Relaxed point defects in BaSnLi2Se4 (I-42m)

Each is one defect in a periodic cell, named by the atoms that it adds and removes. Nearby atoms may have rearranged, and its site needn't be the most stable one. Unless it was free, the lattice is the bulk crystal's, which may come from another functional.

Se in place of one Li atom (Ba6Li11Se25Sn6, charge +3), relaxed in r2SCAN:
48
Lattice="-7.1397 0 8.5706 -7.1397 0 -8.5706 -3.5699 -10.7096 -4.2853" pbc="T T T"
Se -9.567 -8.935 -10.024
Sn -11.018 -10.681 -8.558
Se -12.264 -9.176 -7.02
Se -9.123 -5.041 -6.986
Li -14.357 -10.644 -6.351
Li -7.138 -10.633 -6.437
Li -10.698 -7.127 -6.421
Li -7.047 -3.548 -6.332
Se -8.703 -1.472 -5.833
Se -8.581 -8.557 -5.699
Se -12.846 -5.731 -5.706
Se -5.597 -5.701 -5.621
Ba -10.7 -10.693 -4.316
Ba -10.781 -3.609 -4.251
Sn -14.24 -7.202 -4.219
Sn -7.202 -7.049 -4.228
Se -5.679 -1.294 -3.034
Se -12.761 -1.378 -2.855
Se -12.847 -8.645 -2.699
Se -5.796 -8.61 -2.692
Se -15.651 -5.651 -2.695
Se -8.545 -5.572 -2.692
Se -3.597 -7.146 -2.626
Li -7.33 -3.305 -2.357
Li -10.707 -7.118 -2.135
Li -14.135 -3.388 -2.098
Se -9.23 -9.285 -1.563
Se -2.112 -2.141 -1.604
Se -12.199 -4.991 -1.471
Se -9.32 -2.015 -1.469
Se -4.743 -5.405 -1.409
Ba -0.072 -0.065 -0.074
Sn -10.692 -10.697 -0.045
Sn -3.299 -3.625 0.017
Sn -10.737 -3.524 -0.012
Ba -7.316 -7.17 0.11
Ba -14.163 -7.117 0.099
Se -5.135 -2.388 1.19
Se -12.145 -9.272 1.459
Se -9.337 -5.012 1.484
Se -12.19 -2.037 1.469
Li -10.459 -0.183 1.893
Li -7.182 -3.705 2.124
Li -10.739 -7.142 2.155
Li -3.826 -0.313 2.201
Se -8.458 -1.524 2.745
Se -8.708 -8.555 2.965
Ba -10.651 -3.465 4.184

Se in place of one Li atom (Ba6Li11Se25Sn6, charge -1), relaxed in r2SCAN:
48
Lattice="-7.1397 0 8.5706 -7.1397 0 -8.5706 -3.5699 -10.7096 -4.2853" pbc="T T T"
Ba -10.619 -10.477 -12.749
Se -8.934 -9.526 -9.885
Ba -7.19 -7.134 -8.611
Se -12.152 -9.275 -7.153
Se -9.289 -4.97 -7.13
Li -10.719 -7.133 -6.593
Li -7.243 -3.472 -6.54
Se -5.892 -5.603 -5.91
Se -8.69 -8.604 -5.833
Se -12.738 -5.691 -5.806
Se -8.59 -1.384 -5.741
Sn -14.159 -7.201 -4.365
Sn -7.318 -7.036 -4.42
Ba -10.728 -3.524 -4.274
Sn -7.048 -0.039 -4.232
Ba -3.706 -3.809 -4.146
Se -3.645 -7.192 -3.285
Se -5.827 -8.469 -2.923
Se -15.596 -5.718 -2.903
Se -12.776 -8.641 -2.809
Se -8.691 -5.642 -2.828
Se -12.798 -1.39 -2.751
Se -5.738 -1.544 -2.695
Li -3.565 -0.022 -2.257
Li -10.623 -0.029 -2.181
Li -10.748 -7.127 -2.117
Li -14.284 -3.457 -2.118
Li -7.273 -3.511 -2.085
Se -9.247 -9.239 -1.471
Se -12.222 -5.004 -1.493
Se -9.304 -2.132 -1.387
Se -2.102 -2.072 -1.413
Se -5.28 -4.805 -1.265
Sn -10.704 -10.681 0.044
Ba -7.137 -7.11 -0.013
Sn -3.636 -3.474 0.046
Ba -7.14 -0.031 0.026
Sn -10.768 -3.624 0.055
Se -12.146 -9.197 1.502
Se -9.304 -5.073 1.531
Se -12.183 -2.138 1.514
Se -5.018 -2.028 1.605
Li -7.132 -3.607 2.125
Li -10.583 -0.196 2.183
Li -3.574 -0.022 2.23
Li -10.735 -7.157 2.599
Se -8.413 -8.651 2.69
Se -8.565 -1.549 2.94

Se in place of one Li atom (Ba6Li11Se25Sn6, charge -3), relaxed in r2SCAN:
48
Lattice="-7.1397 0 8.5706 -7.1397 0 -8.5706 -3.5699 -10.7096 -4.2853" pbc="T T T"
Ba -10.704 -10.638 -12.784
Se -8.714 -9.781 -10.375
Se -10.78 -7.575 -8.933
Ba -7.534 -7.225 -8.783
Sn -10.661 -10.159 -8.611
Se -9.163 -4.788 -7.06
Se -12.442 -9.534 -6.681
Li -7.185 -10.676 -6.477
Li -10.86 -7.292 -6.504
Li -7.153 -3.342 -6.378
Se -8.661 -8.565 -5.809
Se -12.767 -5.661 -5.772
Se -5.747 -5.63 -5.842
Se -8.57 -1.193 -5.643
Sn -7.183 -7.109 -4.376
Sn -14.266 -7.141 -4.325
Ba -10.662 -3.483 -4.306
Ba -3.654 -3.524 -4.282
Se -5.847 -8.689 -3.001
Se -12.725 -8.579 -2.896
Se -8.569 -5.626 -2.856
Se -5.763 -1.257 -2.879
Se -12.869 -1.453 -2.806
Li -10.662 -7.128 -2.206
Li -14.265 -3.572 -2.179
Li -7.209 -3.354 -2.247
Li -10.884 -0.1 -1.935
Se -12.204 -5.133 -1.566
Se -9.232 -9.244 -1.455
Se -5.183 -4.724 -1.537
Se -2.095 -2.056 -1.501
Se -9.33 -2.19 -1.412
Sn -10.727 -10.669 -0.003
Ba -6.825 -7.258 -0.02
Sn -10.723 -3.785 -0.041
Sn -3.57 -3.513 -0.032
Ba -7.098 -0.031 -0.029
Se -12.225 -9.2 1.396
Se -9.199 -5.137 1.442
Se -12.098 -2.226 1.364
Se -5.001 -2.081 1.506
Li -10.387 -0.305 1.779
Li -10.761 -7.108 2.142
Li -7.086 -3.645 2.072
Li -3.581 -0.003 2.113
Se -8.672 -8.547 2.802
Se -8.487 -1.562 2.826
Se -8.529 -5.542 5.603

Se in place of one Li atom (Ba6Li11Se25Sn6, charge -2, atomic moments summing to 0.6 μB), relaxed in r2SCAN:
48
Lattice="-7.1397 0 8.5706 -7.1397 0 -8.5706 -3.5699 -10.7096 -4.2853" pbc="T T T"
Se -8.897 -9.66 -10.392
Se -10.611 -7.74 -9.078
Ba -7.401 -7.184 -8.717
Sn -10.754 -10.32 -8.532
Se -9.188 -4.84 -7.07
Se -12.427 -9.478 -6.701
Li -10.762 -7.258 -6.562
Li -7.173 -10.681 -6.462
Li -7.154 -3.382 -6.397
Se -8.649 -8.578 -5.821
Se -12.754 -5.683 -5.81
Se -5.75 -5.644 -5.849
Se -8.596 -1.255 -5.665
Sn -7.19 -7.116 -4.371
Ba -3.618 -10.652 -4.302
Sn -14.266 -7.127 -4.344
Ba -3.628 -3.582 -4.286
Ba -10.684 -3.516 -4.303
Se -5.84 -8.687 -2.993
Se -12.742 -8.553 -2.876
Se -5.743 -1.297 -2.881
Se -8.576 -5.635 -2.848
Se -12.868 -1.457 -2.818
Li -7.166 -10.707 -2.174
Li -10.675 -7.103 -2.171
Li -14.273 -3.568 -2.178
Li -7.198 -3.4 -2.214
Li -10.884 -0.079 -1.962
Se -9.238 -9.233 -1.46
Se -12.194 -5.067 -1.5
Se -5.158 -4.783 -1.527
Se -2.121 -2.082 -1.515
Se -9.312 -2.154 -1.427
Ba -6.857 -7.244 -0.055
Sn -10.721 -10.674 -0.015
Sn -10.714 -3.686 0.001
Sn -3.584 -3.526 -0.023
Ba -7.103 -0.013 -0.005
Se -12.221 -9.211 1.394
Se -9.207 -5.098 1.449
Se -12.111 -2.127 1.414
Se -5.008 -2.082 1.503
Li -10.399 -0.172 1.888
Li -10.755 -7.107 2.118
Li -7.084 -3.634 2.081
Se -8.662 -8.546 2.783
Se -8.51 -1.54 2.82
Se -8.516 -5.578 5.642

Se in place of one Ba atom (Ba5Li12Se25Sn6, charge +2), relaxed in r2SCAN:
48
Lattice="-7.1397 0 8.5706 -7.1397 0 -8.5706 -3.5699 -10.7096 -4.2853" pbc="T T T"
Se -10.558 -10.503 -12.078
Se -9.437 -9.394 -10.271
Se -12.252 -9.235 -7.134
Se -9.276 -5.057 -7.041
Li -7.105 -3.615 -6.629
Li -6.967 -10.664 -6.355
Li -10.736 -7.166 -6.413
Se -8.425 -1.276 -6.133
Se -8.586 -8.627 -5.866
Se -5.593 -5.633 -5.82
Se -13.006 -5.877 -5.747
Sn -7.102 -7.138 -4.46
Ba -10.791 -3.676 -4.354
Sn -7.248 -0.064 -4.194
Sn -14.403 -7.231 -4.116
Se -5.578 -8.66 -2.979
Se -12.768 -1.492 -2.963
Se -8.491 -5.733 -2.881
Se -5.654 -1.432 -2.853
Se -12.838 -8.625 -2.712
Se -15.75 -5.65 -2.665
Li -7.216 -10.681 -2.296
Li -3.65 -6.977 -2.268
Li -7.107 -3.576 -2.195
Li -10.68 -7.151 -2.136
Li -14.225 -3.434 -2.074
Li -10.857 -0.082 -2.046
Se -12.154 -5.025 -1.553
Se -9.208 -2.127 -1.602
Se -9.219 -9.22 -1.52
Se -5.014 -4.933 -1.457
Se -1.944 -1.964 -1.223
Sn -10.7 -3.542 -0.134
Ba -14.197 -7.081 0.014
Ba -7.17 -7.061 -0.048
Sn -3.5 -3.515 0.035
Ba -7.136 -0.02 0.026
Se -12.157 -9.239 1.343
Se -12.23 -1.979 1.3
Se -9.324 -4.979 1.461
Se -5.023 -2.154 1.527
Li -7.157 -3.605 2.149
Li -10.579 -0.08 2.079
Li -10.764 -7.246 2.179
Se -8.56 -1.502 2.772
Se -8.93 -8.867 3.311
Sn -7.108 -0.006 4.246
Ba -10.62 -3.535 4.347

Se in place of one Ba atom (Ba5Li12Se25Sn6, charge +4), loosely relaxed in r2SCAN:
48
Lattice="-7.1397 0 8.5706 -7.1397 0 -8.5706 -3.5699 -10.7096 -4.2853" pbc="T T T"
Se -9.377 -9.322 -10.027
Ba -7.25 -7.09 -8.59
Se -12.231 -9.256 -7.033
Se -9.286 -5.053 -7.006
Li -7.134 -3.532 -6.601
Li -10.801 -7.175 -6.417
Li -14.258 -10.703 -6.23
Se -8.596 -8.6 -5.857
Se -5.68 -5.621 -5.917
Se -8.457 -1.489 -5.803
Se -12.943 -5.791 -5.652
Sn -7.015 -7.203 -4.455
Ba -10.613 -3.718 -4.253
Ba -3.641 -3.548 -4.282
Sn -7.193 -0.029 -4.169
Sn -14.376 -7.16 -4.078
Se -5.319 -8.852 -3.375
Se -8.403 -5.888 -2.786
Se -12.953 -8.699 -2.662
Se -5.712 -1.486 -2.71
Se -12.998 -1.269 -2.514
Li -10.737 -7.198 -2.153
Li -3.574 -7.158 -2.169
Li -7.107 -3.643 -2.122
Li -14.301 -3.604 -1.985
Li -3.634 -0.061 -1.99
Se -12.168 -5.097 -1.599
Se -9.236 -2.194 -1.584
Se -9.171 -9.248 -1.514
Se -4.995 -4.965 -1.374
Se -2.023 -1.998 -1.282
Sn -10.787 -3.586 -0.107
Ba -7.156 -0.022 0.013
Ba -7.169 -7.074 0.11
Sn -3.572 -3.516 0.169
Se -12.391 -1.897 0.956
Se -9.325 -4.917 1.486
Se -12.018 -9.402 1.616
Se -4.99 -2.092 1.697
Li -10.921 -0.071 2.03
Li -3.336 -0.019 1.994
Li -10.698 -6.999 2.235
Li -7.164 -3.601 2.216
Se -8.637 -1.476 2.796
Se -8.769 -8.668 2.962
Se -10.812 -10.502 3.386
Sn -7.066 -0.06 4.113
Se -8.701 -5.633 5.855

Se in place of one Ba atom (Ba5Li12Se25Sn6, charge -2), loosely relaxed in r2SCAN:
48
Lattice="-7.1397 0 8.5706 -7.1397 0 -8.5706 -3.5699 -10.7096 -4.2853" pbc="T T T"
Se -9.211 -9.182 -9.98
Sn -10.577 -10.572 -8.446
Se -8.599 -1.428 -7.896
Se -9.264 -5.052 -7.139
Se -12.146 -9.214 -7.003
Li -7.243 -3.357 -6.735
Li -6.989 -10.626 -6.391
Li -10.681 -7.127 -6.443
Se -12.818 -5.679 -5.808
Se -5.705 -5.702 -5.786
Se -8.55 -8.572 -5.7
Se -8.601 -1.445 -5.36
Sn -14.305 -7.168 -4.379
Ba -10.712 -10.692 -4.268
Ba -10.745 -3.625 -4.302
Sn -7.091 -7.122 -4.205
Se -12.784 -1.481 -2.958
Se -12.815 -8.546 -2.852
Se -8.601 -5.636 -2.798
Se -5.622 -8.526 -2.747
Se -5.603 -1.396 -2.732
Li -14.307 -10.662 -2.198
Li -3.537 -7.12 -2.206
Li -14.211 -3.498 -2.196
Li -10.688 -7.138 -2.097
Li -7.086 -3.552 -2.124
Li -10.788 -0.038 -2.114
Se -2.115 -2.161 -1.862
Se -9.212 -9.262 -1.56
Se -12.158 -4.985 -1.451
Se -4.977 -4.988 -1.46
Se -9.237 -2.115 -1.461
Sn -10.682 -10.708 -0.068
Ba -7.112 -7.162 -0.031
Ba -14.268 -7.098 -0.02
Sn -3.447 -3.44 -0.043
Sn -10.712 -3.523 0.05
Se -12.158 -9.2 1.295
Se -9.262 -5.076 1.448
Se -5.07 -2.146 1.428
Se -12.127 -2.062 1.51
Li -3.406 -0.063 1.866
Li -7.171 -3.577 2.099
Li -10.734 -7.245 2.216
Se -8.608 -1.447 2.748
Se -8.609 -8.639 2.766
Ba -10.777 -3.598 4.194
Se -8.562 -5.661 5.673

Se in place of one Ba atom (Ba5Li12Se25Sn6, charge -4), loosely relaxed in r2SCAN:
48
Lattice="-7.1397 0 8.5706 -7.1397 0 -8.5706 -3.5699 -10.7096 -4.2853" pbc="T T T"
Se -9.267 -9.311 -9.899
Ba -7.295 -7.063 -8.579
Se -9.374 -5.058 -7.148
Se -12.114 -9.262 -7.034
Li -7.349 -3.405 -6.767
Li -10.666 -7.162 -6.455
Li -14.165 -10.605 -6.264
Se -8.531 -8.639 -5.772
Se -12.894 -5.747 -5.787
Se -5.808 -5.615 -5.715
Se -8.639 -1.494 -5.584
Li -6.023 -10.02 -5.538
Ba -10.764 -3.656 -4.436
Sn -14.379 -7.17 -4.305
Sn -7.221 -7.11 -4.219
Ba -3.655 -3.604 -4.197
Sn -7.105 -0.09 -4.183
Se -12.33 -1.219 -3.128
Se -5.744 -8.766 -3.02
Se -12.889 -8.603 -2.842
Se -8.829 -5.772 -2.778
Se -5.76 -1.597 -2.685
Li -3.712 -7.339 -2.234
Li -14.357 -10.701 -2.15
Li -7.19 -3.76 -2.116
Li -10.873 -7.277 -1.868
Se -9.302 -9.365 -1.603
Se -5.279 -5.365 -1.537
Se -12.295 -4.885 -1.439
Li -13.638 -2.487 -1.381
Se -9.218 -2.182 -1.406
Sn -3.503 -3.528 -0.406
Se -1.286 -1.375 -0.114
Ba -7.23 -7.358 -0.047
Ba -7.078 -0.042 0.033
Sn -10.708 -3.586 0.072
Se -11.954 -8.752 1.082
Se -5.064 -2.245 1.36
Se -9.238 -5.092 1.483
Se -12.168 -2.118 1.499
Li -3.616 -0.179 2.007
Li -7.144 -3.562 2.068
Li -10.65 -7.093 2.362
Se -8.624 -1.448 2.718
Se -8.633 -8.665 2.829
Sn -7.184 -0.068 4.377
Se -8.764 -5.817 5.744
Se -8.752 -1.635 6.052

Se in place of one Ba atom (Ba5Li12Se25Sn6, charge +3, atomic moments summing to 0.6 μB), loosely relaxed in r2SCAN:
48
Lattice="-7.1397 0 8.5706 -7.1397 0 -8.5706 -3.5699 -10.7096 -4.2853" pbc="T T T"
Se -9.34 -9.308 -9.98
Ba -7.221 -7.071 -8.583
Se -12.227 -9.229 -7.048
Se -9.281 -5.047 -7.017
Li -7.16 -3.521 -6.543
Li -10.763 -7.174 -6.434
Li -14.232 -10.698 -6.264
Se -8.586 -8.63 -5.865
Se -5.672 -5.647 -5.9
Se -12.951 -5.784 -5.689
Se -8.53 -1.473 -5.737
Sn -7.027 -7.224 -4.448
Ba -10.625 -3.725 -4.254
Ba -3.657 -3.552 -4.316
Sn -7.187 -0.028 -4.164
Sn -14.349 -7.155 -4.084
Se -5.347 -8.858 -3.324
Se -8.425 -5.868 -2.82
Se -12.889 -8.668 -2.684
Se -5.709 -1.511 -2.746
Se -12.999 -1.274 -2.494
Li -10.702 -7.184 -2.171
Li -3.566 -7.183 -2.167
Li -7.132 -3.632 -2.142
Li -14.305 -3.606 -1.974
Li -3.674 -0.083 -2.041
Se -12.162 -5.076 -1.575
Se -9.254 -2.169 -1.582
Se -9.176 -9.253 -1.486
Se -4.996 -4.978 -1.41
Se -2.04 -1.999 -1.299
Sn -10.79 -3.54 -0.091
Ba -7.16 -0.033 -0.01
Ba -7.168 -7.072 0.071
Sn -3.581 -3.538 0.141
Se -12.374 -1.938 1.104
Se -9.303 -4.925 1.449
Se -12.008 -9.407 1.629
Se -5.034 -2.123 1.643
Li -3.39 -0.05 1.991
Li -10.887 -0.019 2.047
Li -10.669 -6.979 2.234
Li -7.174 -3.594 2.18
Se -8.639 -1.476 2.821
Se -8.755 -8.674 2.975
Se -10.827 -10.504 3.412
Sn -7.057 -0.071 4.131
Se -8.694 -5.636 5.844

Se in place of one Ba atom (Ba5Li12Se25Sn6, charge +1, atomic moments summing to 0.7 μB), loosely relaxed in r2SCAN:
48
Lattice="-7.1397 0 8.5706 -7.1397 0 -8.5706 -3.5699 -10.7096 -4.2853" pbc="T T T"
Se -10.352 -10.359 -12.127
Se -9.401 -9.351 -10.21
Se -12.276 -9.277 -7.144
Se -9.3 -5.032 -7.083
Li -7.091 -3.586 -6.615
Li -6.986 -10.636 -6.352
Li -10.73 -7.18 -6.433
Se -8.404 -1.257 -6.215
Se -8.609 -8.6 -5.842
Se -12.942 -5.885 -5.756
Se -5.656 -5.636 -5.788
Sn -7.179 -7.088 -4.377
Ba -10.797 -3.613 -4.363
Sn -7.289 -0.092 -4.249
Sn -14.35 -7.206 -4.109
Se -5.708 -8.53 -2.909
Se -8.615 -5.639 -2.882
Se -12.776 -1.479 -2.922
Se -5.682 -1.416 -2.875
Se -12.83 -8.643 -2.71
Se -15.732 -5.642 -2.69
Li -7.169 -10.65 -2.358
Li -3.681 -6.979 -2.322
Li -7.139 -3.552 -2.201
Li -10.707 -7.144 -2.121
Li -14.232 -3.423 -2.04
Li -10.849 -0.121 -1.991
Se -9.226 -9.242 -1.537
Se -12.154 -5.013 -1.507
Se -5.047 -4.944 -1.503
Se -9.226 -2.149 -1.497
Se -2.034 -2.011 -1.373
Ba -7.134 -7.106 -0.138
Ba -14.21 -7.072 0.025
Sn -10.648 -3.638 -0.013
Sn -3.533 -3.518 -0.034
Ba -7.135 -0.017 0.011
Se -12.162 -9.235 1.337
Se -9.233 -5.133 1.488
Se -12.094 -2.173 1.466
Se -5.025 -2.146 1.484
Li -7.138 -3.638 2.118
Li -10.585 -0.133 2.083
Li -10.79 -7.25 2.218
Se -8.527 -1.51 2.766
Se -8.878 -8.853 3.303
Sn -7.101 -0.009 4.249
Ba -10.631 -3.526 4.308

Se in place of one Ba atom (Ba5Li12Se25Sn6, charge -1, atomic moments summing to 0.6 μB), relaxed in r2SCAN:
48
Lattice="-7.1397 0 8.5706 -7.1397 0 -8.5706 -3.5699 -10.7096 -4.2853" pbc="T T T"
Se -9.167 -9.199 -9.975
Sn -10.536 -10.564 -8.431
Se -9.219 -4.951 -7.134
Se -12.122 -9.23 -7
Li -7.143 -3.402 -6.62
Li -7.021 -10.633 -6.378
Li -10.649 -7.114 -6.431
Se -12.792 -5.686 -5.825
Se -5.709 -5.671 -5.784
Se -8.556 -8.577 -5.713
Se -8.576 -1.381 -5.467
Sn -14.284 -7.164 -4.388
Ba -10.734 -10.701 -4.265
Ba -10.737 -3.616 -4.304
Sn -7.094 -7.126 -4.239
Se -12.82 -8.552 -2.851
Se -12.805 -1.505 -2.949
Se -8.597 -5.665 -2.808
Se -5.619 -8.51 -2.746
Se -5.589 -1.434 -2.732
Li -3.448 -7.196 -2.301
Li -14.308 -10.676 -2.229
Li -14.176 -3.557 -2.193
Li -10.694 -7.152 -2.138
Li -7.12 -3.581 -2.136
Li -10.823 -0.059 -2.061
Se -9.235 -9.28 -1.552
Se -4.996 -5.093 -1.563
Se -2.064 -2.192 -1.566
Se -12.128 -5.014 -1.481
Se -9.233 -2.124 -1.49
Sn -3.618 -3.613 -0.07
Ba -7.139 -7.204 -0.003
Ba -14.247 -7.091 -0.02
Sn -10.703 -3.541 0.024
Se -1.489 -0.872 0.647
Se -12.169 -9.221 1.346
Se -9.252 -5.075 1.441
Se -5.064 -2.171 1.419
Se -12.152 -2.064 1.447
Li -3.595 -0.013 1.917
Li -7.173 -3.592 2.132
Li -10.721 -7.233 2.19
Se -8.616 -8.634 2.784
Se -8.613 -1.45 2.762
Ba -10.744 -3.579 4.167
Sn -7.132 -0.007 4.245
Se -8.546 -5.638 5.657

Se in place of one Ba atom (Ba5Li12Se25Sn6, charge -3, atomic moments summing to 0.6 μB), relaxed in r2SCAN:
48
Lattice="-7.1397 0 8.5706 -7.1397 0 -8.5706 -3.5699 -10.7096 -4.2853" pbc="T T T"
Se -9.264 -9.292 -9.918
Ba -7.261 -7.085 -8.597
Se -12.133 -9.264 -7.049
Se -9.329 -5.083 -7.048
Li -7.243 -3.496 -6.583
Li -10.678 -7.19 -6.419
Li -14.213 -10.633 -6.32
Se -8.514 -8.669 -5.759
Se -12.849 -5.716 -5.784
Li -6.152 -10.121 -5.697
Se -5.788 -5.666 -5.74
Se -8.648 -1.52 -5.575
Sn -14.342 -7.15 -4.316
Ba -10.75 -3.637 -4.321
Ba -3.681 -3.614 -4.305
Sn -7.192 -7.143 -4.222
Sn -7.11 -0.079 -4.203
Se -12.489 -1.281 -3.031
Se -5.689 -8.706 -2.939
Se -12.855 -8.583 -2.842
Se -8.717 -5.736 -2.759
Se -5.759 -1.587 -2.708
Li -3.608 -7.304 -2.266
Li -14.36 -10.68 -2.173
Li -7.176 -3.678 -2.111
Li -10.813 -7.23 -1.897
Li -13.991 -2.873 -1.752
Se -9.244 -9.326 -1.6
Se -5.099 -5.187 -1.52
Se -12.27 -4.923 -1.439
Se -9.256 -2.155 -1.419
Se -1.468 -1.549 -0.165
Sn -3.494 -3.518 -0.112
Ba -7.159 -7.269 -0.041
Ba -7.106 -0.03 0.01
Sn -10.752 -3.544 0.066
Se -11.941 -8.79 1.112
Se -9.239 -5.053 1.452
Se -5.08 -2.202 1.462
Se -12.194 -2.098 1.524
Li -7.164 -3.568 2.142
Li -3.567 -0.122 2.056
Li -10.602 -7.088 2.3
Se -8.615 -1.418 2.721
Se -8.604 -8.628 2.802
Sn -7.151 -0.015 4.313
Se -8.7 -5.743 5.725
Se -8.952 -1.653 5.995

Li in place of one Se atom (Ba6Li13Se23Sn6, charge +1), loosely relaxed in r2SCAN:
48
Lattice="-7.1397 0 8.5706 -7.1397 0 -8.5706 -3.5699 -10.7096 -4.2853" pbc="T T T"
Sn -10.442 -10.362 -8.91
Ba -7.039 -7.049 -8.357
Se -12.117 -9.241 -7.177
Se -9.299 -5.046 -7.044
Li -14.238 -10.682 -6.461
Li -10.74 -7.183 -6.433
Li -7.202 -3.538 -6.274
Se -8.564 -8.578 -5.746
Se -8.549 -1.403 -5.694
Se -12.835 -5.684 -5.638
Se -5.645 -5.698 -5.631
Ba -10.646 -10.694 -4.356
Sn -14.266 -7.143 -4.22
Sn -7.167 -7.142 -4.205
Ba -10.669 -3.5 -4.248
Ba -3.614 -3.494 -4.247
Se -5.704 -1.314 -2.943
Se -5.677 -8.631 -2.774
Se -8.6 -5.658 -2.752
Se -12.809 -1.443 -2.776
Se -13.089 -8.749 -2.607
Se -15.877 -5.989 -2.589
Li -15.861 -8.726 -2.488
Li -4.033 -6.783 -2.421
Li -7.179 -3.383 -2.239
Li -3.595 -0.051 -2.198
Li -14.261 -3.608 -2.15
Li -10.693 -7.139 -2.05
Se -2.126 -2.247 -1.555
Se -9.267 -9.249 -1.474
Se -12.18 -5.047 -1.47
Se -5.215 -4.876 -1.395
Se -9.287 -2.072 -1.351
Sn -10.726 -3.619 0.045
Sn -3.584 -3.573 0.037
Ba -0.221 -0.225 -0.031
Ba -7.15 -7.175 0.055
Se -12.17 -9.305 1.498
Se -9.286 -5.084 1.538
Se -12.218 -2.139 1.492
Se -5 -2.094 1.505
Li -10.336 -0.477 1.629
Li -7.097 -3.607 2.046
Li -10.709 -7.219 2.265
Li -3.535 -0.036 2.261
Se -8.478 -1.582 2.841
Se -8.668 -8.719 3.11
Sn -7.121 -0.016 4.291

Li in place of one Se atom (Ba6Li13Se23Sn6, charge +3), loosely relaxed in r2SCAN:
48
Lattice="-7.1397 0 8.5706 -7.1397 0 -8.5706 -3.5699 -10.7096 -4.2853" pbc="T T T"
Ba -6.993 -7 -8.369
Se -9.186 -4.976 -7.069
Se -12.219 -9.17 -6.916
Li -7.107 -10.621 -6.43
Li -10.564 -7.081 -6.421
Li -14.452 -10.625 -6.314
Li -7.072 -3.637 -6.238
Se -8.557 -8.57 -5.76
Se -12.769 -5.726 -5.805
Se -8.59 -1.484 -5.693
Se -5.521 -5.752 -5.547
Sn -14.192 -7.061 -4.278
Ba -10.745 -3.595 -4.294
Sn -7.135 -7.189 -4.193
Ba -10.565 -10.602 -4.116
Sn -7.772 -0.543 -3.593
Li -4.09 -6.672 -3.071
Se -5.628 -8.689 -2.756
Li -15.853 -8.522 -2.763
Se -8.585 -5.669 -2.777
Se -12.824 -1.484 -2.805
Se -15.842 -5.901 -2.683
Se -5.663 -1.426 -2.699
Se -13.119 -8.694 -2.608
Li -14.34 -3.595 -2.178
Li -10.665 -7.128 -2.018
Li -7.111 -3.573 -1.964
Se -2.216 -2.171 -1.607
Se -12.18 -5.023 -1.539
Se -9.23 -9.227 -1.41
Se -5.063 -5 -1.449
Se -9.252 -1.938 -1.357
Ba -0.211 -0.22 -0.139
Ba -7.098 -7.141 -0.021
Sn -10.757 -3.603 -0.019
Sn -3.557 -3.599 0
Se -9.246 -5.018 1.432
Se -12.217 -2.098 1.441
Se -12.142 -9.254 1.467
Se -4.978 -2.138 1.49
Li -10.29 -0.455 1.468
Li -7.085 -3.569 2.04
Li -10.645 -7.195 2.121
Li -3.608 -0.019 2.231
Se -8.467 -1.53 2.797
Se -8.724 -8.63 3.151
Ba -10.681 -3.447 4.24
Sn -7.118 -0.012 4.303

Li in place of one Se atom (Ba6Li13Se23Sn6, charge -1), loosely relaxed in r2SCAN:
48
Lattice="-7.1397 0 8.5706 -7.1397 0 -8.5706 -3.5699 -10.7096 -4.2853" pbc="T T T"
Sn -10.416 -10.342 -8.945
Ba -7.039 -7.135 -8.431
Se -12.099 -9.218 -7.223
Se -9.063 -4.962 -7.111
Li -10.646 -7.083 -6.578
Li -14.306 -10.619 -6.406
Li -7.123 -3.477 -6.341
Se -8.57 -8.611 -5.765
Se -5.636 -5.715 -5.691
Se -8.53 -1.38 -5.719
Ba -10.782 -10.624 -4.361
Ba -10.723 -3.51 -4.401
Sn -7.175 -7.13 -4.259
Sn -13.939 -6.84 -4.231
Ba -3.571 -3.609 -4.165
Se -5.706 -1.322 -2.993
Li -15.674 -8.562 -2.82
Se -5.677 -8.608 -2.817
Se -8.684 -5.699 -2.829
Se -12.821 -1.5 -2.759
Se -13.08 -8.869 -2.47
Se -15.963 -6.028 -2.462
Li -7.24 -3.365 -2.355
Li -4.002 -6.85 -2.179
Li -7.051 -10.673 -2.064
Li -3.61 -0.148 -2.071
Li -10.829 -7.271 -2.036
Li -14.458 -3.732 -2.027
Se -5.302 -4.849 -1.553
Se -12.189 -5.05 -1.517
Se -9.297 -2.087 -1.45
Se -9.269 -9.268 -1.421
Se -2.218 -2.286 -1.423
Ba -0.17 -0.209 -0.074
Sn -10.722 -3.61 -0.009
Ba -7.161 -7.131 0.064
Sn -3.76 -3.725 0.16
Se -4.969 -1.838 1.372
Se -12.168 -9.345 1.536
Se -9.297 -5.057 1.503
Se -12.178 -2.126 1.466
Li -6.991 -3.491 1.859
Li -10.403 -0.455 2.081
Se -5.383 -5.364 2.159
Li -10.634 -7.27 2.319
Se -8.459 -1.694 2.918
Se -8.557 -8.611 3.158
Sn -7.129 -0.058 4.321
